Relaxed crystal structures

BeIn2SiN4 (I-42m), relaxed in r2SCAN:
{"group": "I-42m", "cell": {"a": 4.489, "c": 9.256}, "sites": [["Be", "2a", 0, 0, 0], ["In", "4d", 0, 0.5, 0.25], ["Si", "2b", 0, 0, 0.5], ["N", "8i", 0.2414, 0.2414, 0.4026]]}

BeIn2SiN4 (I-4), relaxed in r2SCAN:
{"group": "I-4", "cell": {"a": 4.596, "c": 8.645}, "sites": [["In", "2a", 0, 0, 0], ["In", "2c", 0, 0.5, 0.25], ["Be", "2d", 0, 0.5, 0.75], ["Si", "2b", 0, 0, 0.5], ["N", "8g", 0.3201, 0.2538, 0.1235]]}
